Relaxed structures from a DFT study of these cases:
- a 2-atom Pd cluster on monolayer MoS2
- a single Pd adatom on monolayer MoS2
- a 3-atom Pd cluster on monolayer MoS2
- a 4-atom Pd cluster on monolayer MoS2
- a 5-atom Pd cluster on monolayer MoS2
- a 6-atom Pd cluster on monolayer MoS2

They can include metastable forms and reference structures, such as a clean host or a free molecule. Learned potentials proposed many of the starting structures, and made any amorphous part.

A slab (Mo16Pd6S32), relaxed in r2SCAN+rVV10:
54
Lattice="12.6896 0 0 6.3448 10.9895 0 0 0 21.6" pbc="T T F"
S 7.962 6.437 1.949
S 1.594 0.906 1.992
S 4.757 0.926 2.041
S 7.931 0.884 1.996
S 11.092 0.907 1.991
S 6.336 3.609 1.977
S 9.531 3.644 1.958
S 3.179 3.655 2.028
S 12.686 3.668 1.978
S 4.734 6.426 2.005
S 11.13 6.434 1.975
S 14.271 6.424 2.012
S 6.329 9.168 2.014
S 9.531 9.181 2.004
S 12.687 9.168 2.012
S 15.86 9.156 2.03
Mo 12.685 0.018 3.55
Mo 7.956 2.731 3.526
Mo 11.102 2.745 3.536
Mo 14.25 2.736 3.54
Mo 6.381 5.472 3.468
Mo 9.544 5.486 3.493
Mo 12.682 5.5 3.549
Mo 7.94 8.267 3.533
Mo 3.174 0 3.58
Mo 9.514 0.001 3.57
Mo 4.761 2.741 3.588
Mo 15.837 5.492 3.558
Mo 11.104 8.248 3.563
Mo 14.259 8.251 3.576
Mo 17.449 8.254 3.576
Mo 12.688 10.986 3.578
S 7.94 6.375 5.032
S 1.574 0.923 5.113
S 7.932 0.931 5.114
S 11.102 0.928 5.107
S 3.072 3.646 5.149
S 6.446 3.705 5.102
S 9.517 3.658 5.104
S 12.672 3.664 5.095
S 4.832 6.334 5.074
S 11.091 6.402 5.098
S 9.523 9.154 5.138
S 12.677 9.159 5.13
S 4.764 0.877 5.184
S 14.222 6.439 5.154
S 6.364 9.217 5.154
S 15.819 9.177 5.165
Pd 4.805 2.965 6.525
Pd 3.271 5.571 6.597
Pd 4.753 8.053 6.577
Pd 7.639 7.854 6.72
Pd 8.788 5.321 6.827
Pd 6.033 5.543 6.967

A slab (Mo16Pd6S32), relaxed in r2SCAN+rVV10:
54
Lattice="12.6896 0 0 6.3448 10.9895 0 0 0 21.6" pbc="T T F"
S 3.175 3.652 1.942
S 4.767 6.416 1.943
S 14.267 6.418 1.941
S 1.551 0.916 2.005
S 4.795 0.923 2.005
S 12.658 3.645 1.984
S 6.367 3.651 1.984
S 7.945 6.38 2.006
S 11.086 6.38 2.003
S 6.325 9.186 2.007
S 9.517 9.158 1.985
S 12.714 9.186 2.005
S 15.863 9.185 1.985
S 7.93 0.913 2.051
S 11.105 0.919 2.056
S 9.522 3.663 2.055
Mo 3.174 0.032 3.514
Mo 4.759 2.774 3.53
Mo 14.276 2.771 3.524
Mo 3.171 5.494 3.485
Mo 6.322 5.484 3.528
Mo 12.71 5.483 3.523
Mo 7.904 8.227 3.517
Mo 11.132 8.227 3.512
Mo 14.299 8.229 3.529
Mo 17.428 8.228 3.529
Mo 6.354 0.005 3.595
Mo 9.516 0.003 3.594
Mo 12.679 0.004 3.597
Mo 7.933 2.745 3.591
Mo 11.1 2.745 3.603
Mo 9.516 5.483 3.596
S 9.52 9.158 5.039
S 1.644 1 5.129
S 4.705 0.998 5.13
S 3.169 3.7 5.066
S 6.329 3.675 5.105
S 12.715 3.678 5.103
S 4.725 6.391 5.067
S 7.832 6.417 5.133
S 11.204 6.419 5.128
S 14.306 6.39 5.066
S 6.301 9.068 5.133
S 12.733 9.069 5.13
S 15.864 9.136 5.106
S 7.96 0.934 5.199
S 11.073 0.927 5.202
S 9.511 3.631 5.201
Pd 9.521 5.729 6.533
Pd 6.547 10.876 6.532
Pd 12.489 10.873 6.535
Pd 8.092 8.335 6.696
Pd 10.938 8.34 6.699
Pd 9.516 10.799 6.696

A slab (Mo16Pd6S32), relaxed in r2SCAN+rVV10:
54
Lattice="12.6896 0 0 6.3448 10.9895 0 0 0 21.6" pbc="T T F"
S 1.582 0.937 2.004
S 4.767 0.902 2.019
S 7.914 0.902 2.004
S 11.104 0.925 1.966
S 3.155 3.662 2.019
S 6.352 3.678 2.019
S 9.528 3.671 1.976
S 12.706 3.66 2.02
S 4.779 6.403 2.004
S 7.92 6.398 2.019
S 11.104 6.411 1.988
S 14.264 6.416 1.977
S 9.519 9.145 1.977
S 6.352 9.153 1.966
S 12.684 9.174 2.02
S 15.854 9.154 1.966
Mo 7.96 2.741 3.541
Mo 11.097 2.749 3.544
Mo 15.854 5.523 3.542
Mo 7.936 8.247 3.544
Mo 14.277 8.235 3.544
Mo 17.444 8.258 3.525
Mo 9.497 10.968 3.542
Mo 15.878 10.985 3.524
Mo 19.023 10.978 3.525
Mo 4.758 2.747 3.558
Mo 14.271 2.749 3.58
Mo 6.348 5.498 3.58
Mo 9.528 5.494 3.552
Mo 12.685 5.505 3.553
Mo 11.097 8.233 3.553
Mo 12.691 10.986 3.58
S 1.557 0.816 5.134
S 4.645 0.942 5.134
S 8.032 0.94 5.134
S 11.112 0.911 5.085
S 6.378 3.552 5.134
S 3.252 3.748 5.134
S 9.522 3.666 5.103
S 12.622 3.7 5.15
S 11.103 6.411 5.113
S 14.271 6.414 5.104
S 4.687 6.485 5.134
S 7.996 6.451 5.15
S 6.336 9.153 5.085
S 9.517 9.152 5.104
S 15.862 9.168 5.085
S 12.692 9.081 5.15
Pd 6.295 0.086 6.465
Pd 1.687 2.748 6.465
Pd 6.296 5.407 6.465
Pd 3.959 1.367 7.245
Pd 6.355 2.744 7.244
Pd 3.965 4.131 7.244

A slab (Mo16Pd6S32), relaxed in r2SCAN+rVV10:
54
Lattice="12.6896 0 0 6.3448 10.9895 0 0 0 21.6" pbc="T T F"
S 4.742 0.91 2.022
S 7.922 0.922 1.971
S 11.098 0.922 1.995
S 3.184 3.666 1.979
S 6.341 3.665 1.984
S 9.512 3.669 1.977
S 12.683 3.665 1.972
S 4.76 6.398 1.989
S 7.931 6.415 2.01
S 11.103 6.406 1.977
S 14.277 6.406 1.976
S 6.359 9.165 2.043
S 12.691 9.157 1.974
S 15.854 9.157 1.977
S 1.6 0.9 2.052
S 9.521 9.169 2.053
Mo 6.356 0 3.542
Mo 9.493 0.005 3.534
Mo 7.93 2.749 3.537
Mo 11.091 2.763 3.539
Mo 14.278 2.781 3.534
Mo 3.175 5.487 3.542
Mo 9.52 5.486 3.547
Mo 12.687 5.49 3.533
Mo 11.134 8.226 3.547
Mo 14.271 8.244 3.534
Mo 17.416 8.224 3.532
Mo 3.204 0.005 3.61
Mo 12.657 0.035 3.575
Mo 4.766 2.759 3.554
Mo 6.343 5.482 3.555
Mo 7.954 8.207 3.585
S 7.927 0.923 5.096
S 1.566 1.012 5.143
S 10.983 0.976 5.137
S 3.172 3.671 5.111
S 6.355 3.658 5.107
S 9.51 3.663 5.101
S 12.685 3.672 5.103
S 4.749 6.377 5.13
S 11.116 6.391 5.098
S 14.274 6.41 5.085
S 6.307 9.139 5.07
S 12.707 9.158 5.1
S 15.826 9.169 5.117
S 4.867 0.97 5.163
S 7.934 6.317 5.159
S 9.614 9.08 5.186
Pd 3.214 0.009 6.491
Pd 7.835 8.256 6.55
Pd 18.882 10.929 6.514
Pd 4.976 8.352 6.691
Pd 1.481 2.005 7.155
Pd 7.874 10.235 8.328

A slab (Mo16Pd6S32), relaxed in r2SCAN+rVV10:
54
Lattice="12.6896 0 0 6.3448 10.9895 0 0 0 21.6" pbc="T T F"
S 4.753 0.912 2.002
S 7.94 0.922 1.969
S 11.121 0.91 2.02
S 3.178 3.665 1.966
S 6.354 3.668 1.969
S 9.523 3.667 1.984
S 12.677 3.665 1.98
S 4.759 6.407 1.97
S 7.935 6.429 2.02
S 11.099 6.398 1.98
S 14.27 6.407 1.971
S 12.694 9.162 1.966
S 15.859 9.161 1.97
S 1.582 0.892 2.063
S 6.354 9.164 2.066
S 9.495 9.166 2.064
Mo 6.367 0.003 3.532
Mo 9.506 0.002 3.54
Mo 7.934 2.749 3.534
Mo 4.772 2.765 3.532
Mo 14.277 2.784 3.531
Mo 3.174 5.491 3.526
Mo 6.341 5.484 3.54
Mo 12.685 5.492 3.538
Mo 11.136 8.225 3.532
Mo 14.274 8.245 3.526
Mo 17.413 8.222 3.543
Mo 3.211 0.022 3.596
Mo 12.654 0.009 3.612
Mo 11.096 2.758 3.554
Mo 9.523 5.484 3.555
Mo 7.92 8.207 3.612
S 7.934 0.921 5.093
S 1.588 1.02 5.14
S 4.892 0.993 5.137
S 3.18 3.677 5.095
S 6.351 3.663 5.093
S 9.51 3.659 5.106
S 12.69 3.675 5.11
S 4.744 6.39 5.092
S 11.114 6.406 5.11
S 14.278 6.412 5.079
S 9.607 9.107 5.14
S 12.706 9.158 5.096
S 15.837 9.156 5.092
S 10.996 0.968 5.165
S 7.922 6.292 5.165
S 6.223 9.088 5.181
Pd 3.273 0.055 6.472
Pd 7.89 8.205 6.511
Pd 18.984 10.975 6.511
Pd 1.562 2.072 7.129
Pd 10.503 8.55 7.128
Pd 8.061 10.148 8.289

A slab (Mo16Pd6S32), relaxed in PBEsol:
54
Lattice="12.5632 0 0 6.2816 10.8801 0 0 0 21.3849" pbc="T T F"
S 10.994 0.917 1.924
S 9.435 3.635 1.935
S 10.993 6.346 1.946
S 14.12 6.353 1.935
S 6.29 9.06 1.925
S 9.423 9.052 1.935
S 15.694 9.063 1.924
S 1.566 0.933 1.968
S 4.722 0.893 1.985
S 7.831 0.89 1.968
S 3.123 3.624 1.985
S 6.288 3.643 1.985
S 12.585 3.621 1.984
S 4.736 6.337 1.967
S 7.836 6.331 1.984
S 12.557 9.088 1.984
Mo 4.711 2.72 3.529
Mo 7.884 2.713 3.504
Mo 10.987 2.722 3.507
Mo 9.434 5.438 3.514
Mo 12.559 5.451 3.515
Mo 15.694 5.471 3.504
Mo 7.856 8.164 3.507
Mo 10.985 8.15 3.514
Mo 14.135 8.154 3.507
Mo 17.27 8.176 3.486
Mo 9.4 10.856 3.504
Mo 15.72 10.876 3.486
Mo 18.833 10.868 3.486
Mo 14.131 2.72 3.554
Mo 6.283 5.442 3.553
Mo 12.564 10.878 3.554
S 11.003 0.901 5.049
S 6.272 9.06 5.049
S 15.704 9.078 5.049
S 1.541 0.794 5.105
S 4.584 0.935 5.102
S 7.965 0.938 5.104
S 6.321 3.502 5.102
S 9.429 3.63 5.069
S 3.229 3.723 5.102
S 12.488 3.668 5.119
S 10.993 6.347 5.078
S 4.628 6.429 5.104
S 7.925 6.39 5.119
S 14.128 6.35 5.068
S 12.564 8.981 5.119
S 9.422 9.059 5.069
Pd 6.239 0.077 6.402
Pd 1.659 2.719 6.402
Pd 6.236 5.364 6.402
Pd 3.909 1.36 7.193
Pd 6.29 2.705 7.192
Pd 3.934 4.095 7.193

A slab (Mo16Pd6S32), relaxed in rev-vdW-DF2:
54
Lattice="12.6803 0 0 6.3402 10.9815 0 0 0 21.5842" pbc="T T F"
S 11.096 0.924 1.948
S 6.348 9.146 1.948
S 15.842 9.147 1.948
S 1.583 0.939 1.991
S 4.766 0.903 2.01
S 7.906 0.901 1.991
S 3.154 3.657 2.01
S 6.345 3.677 2.01
S 9.521 3.668 1.959
S 12.701 3.655 2.006
S 4.777 6.396 1.991
S 7.911 6.391 2.006
S 11.095 6.406 1.969
S 14.254 6.412 1.959
S 9.511 9.138 1.959
S 12.675 9.171 2.006
Mo 7.955 2.74 3.538
Mo 11.089 2.747 3.539
Mo 9.522 5.489 3.547
Mo 12.676 5.502 3.547
Mo 15.84 5.519 3.538
Mo 7.93 8.241 3.539
Mo 11.088 8.227 3.547
Mo 14.268 8.23 3.539
Mo 17.431 8.253 3.519
Mo 9.491 10.959 3.538
Mo 15.867 10.977 3.519
Mo 19.008 10.97 3.519
Mo 4.755 2.745 3.562
Mo 14.262 2.745 3.586
Mo 6.342 5.494 3.586
Mo 12.682 10.979 3.586
S 1.555 0.807 5.142
S 4.635 0.943 5.149
S 8.034 0.944 5.142
S 11.105 0.91 5.092
S 6.377 3.542 5.149
S 9.517 3.664 5.111
S 3.254 3.751 5.149
S 11.095 6.406 5.12
S 14.259 6.41 5.111
S 4.676 6.485 5.142
S 6.331 9.146 5.092
S 9.51 9.144 5.111
S 15.85 9.162 5.092
S 12.607 3.701 5.157
S 7.997 6.45 5.157
S 12.683 9.067 5.157
Pd 6.302 0.074 6.487
Pd 1.669 2.741 6.487
Pd 6.295 5.42 6.488
Pd 3.95 1.359 7.286
Pd 6.359 2.741 7.285
Pd 3.957 4.136 7.286

A slab (Mo16Pd6S32), relaxed in PBEsol:
54
Lattice="12.5632 0 0 6.2816 10.8801 0 0 0 21.3849" pbc="T T F"
S 7.843 0.914 1.926
S 3.158 3.636 1.933
S 6.279 3.634 1.945
S 9.418 3.637 1.937
S 12.551 3.633 1.929
S 10.993 6.339 1.94
S 14.136 6.341 1.943
S 12.568 9.063 1.932
S 15.701 9.058 1.95
S 1.586 0.884 2.003
S 4.694 0.901 1.979
S 10.985 0.916 1.952
S 4.711 6.34 1.966
S 7.852 6.353 1.976
S 6.29 9.066 2.018
S 9.426 9.077 2.014
Mo 6.293 0 3.5
Mo 9.397 0.006 3.496
Mo 12.527 0.042 3.536
Mo 4.717 2.732 3.515
Mo 7.851 2.723 3.498
Mo 10.981 2.737 3.504
Mo 14.137 2.754 3.481
Mo 3.142 5.428 3.513
Mo 6.281 5.427 3.525
Mo 9.425 5.433 3.515
Mo 12.561 5.433 3.5
Mo 11.026 8.144 3.51
Mo 17.238 8.139 3.521
Mo 14.126 8.162 3.502
Mo 3.175 0.004 3.572
Mo 7.882 8.124 3.557
S 6.26 9.063 5.023
S 7.845 0.916 5.059
S 1.551 1.007 5.083
S 4.831 0.967 5.126
S 10.861 0.973 5.102
S 3.133 3.621 5.078
S 6.293 3.617 5.073
S 9.414 3.626 5.068
S 12.568 3.626 5.073
S 7.856 6.25 5.136
S 4.7 6.283 5.115
S 11.008 6.328 5.067
S 14.129 6.345 5.055
S 12.576 9.071 5.066
S 15.643 9.095 5.098
S 9.532 8.99 5.155
Pd 3.185 0.03 6.427
Pd 18.701 10.835 6.449
Pd 4.837 8.237 6.527
Pd 7.761 8.186 6.489
Pd 1.462 2.059 7.038
Pd 7.806 10.17 8.265

A slab (Mo16Pd6S32), relaxed in rev-vdW-DF2:
54
Lattice="12.6803 0 0 6.3402 10.9815 0 0 0 21.5842" pbc="T T F"
S 1.598 0.899 2.046
S 4.735 0.907 2.01
S 7.916 0.919 1.953
S 11.094 0.92 1.983
S 3.18 3.66 1.961
S 6.335 3.663 1.967
S 9.508 3.667 1.96
S 12.675 3.66 1.955
S 4.758 6.395 1.971
S 7.926 6.414 1.996
S 11.093 6.404 1.961
S 14.267 6.402 1.958
S 12.68 9.15 1.958
S 6.357 9.16 2.038
S 9.512 9.163 2.047
S 15.843 9.151 1.96
Mo 9.486 0.003 3.531
Mo 7.924 2.747 3.53
Mo 4.762 2.757 3.549
Mo 11.084 2.762 3.537
Mo 14.267 2.781 3.533
Mo 3.172 5.482 3.534
Mo 9.514 5.482 3.543
Mo 12.678 5.486 3.526
Mo 11.128 8.219 3.547
Mo 14.261 8.238 3.528
Mo 17.4 8.216 3.531
Mo 12.692 10.98 3.537
Mo 3.201 0.006 3.618
Mo 12.646 0.037 3.584
Mo 6.338 5.478 3.551
Mo 7.948 8.199 3.593
S 7.921 0.924 5.103
S 10.967 0.98 5.147
S 3.171 3.67 5.117
S 6.351 3.655 5.114
S 9.502 3.66 5.109
S 12.676 3.672 5.111
S 4.743 6.368 5.135
S 11.111 6.383 5.107
S 14.263 6.404 5.09
S 6.297 9.129 5.08
S 12.7 9.151 5.109
S 15.812 9.162 5.124
S 1.565 1.02 5.157
S 4.873 0.974 5.17
S 7.928 6.303 5.169
S 9.611 9.071 5.196
Pd 3.224 0.012 6.518
Pd 18.864 10.923 6.542
Pd 7.833 8.239 6.575
Pd 4.948 8.331 6.713
Pd 1.482 2.02 7.193
Pd 7.875 10.226 8.379
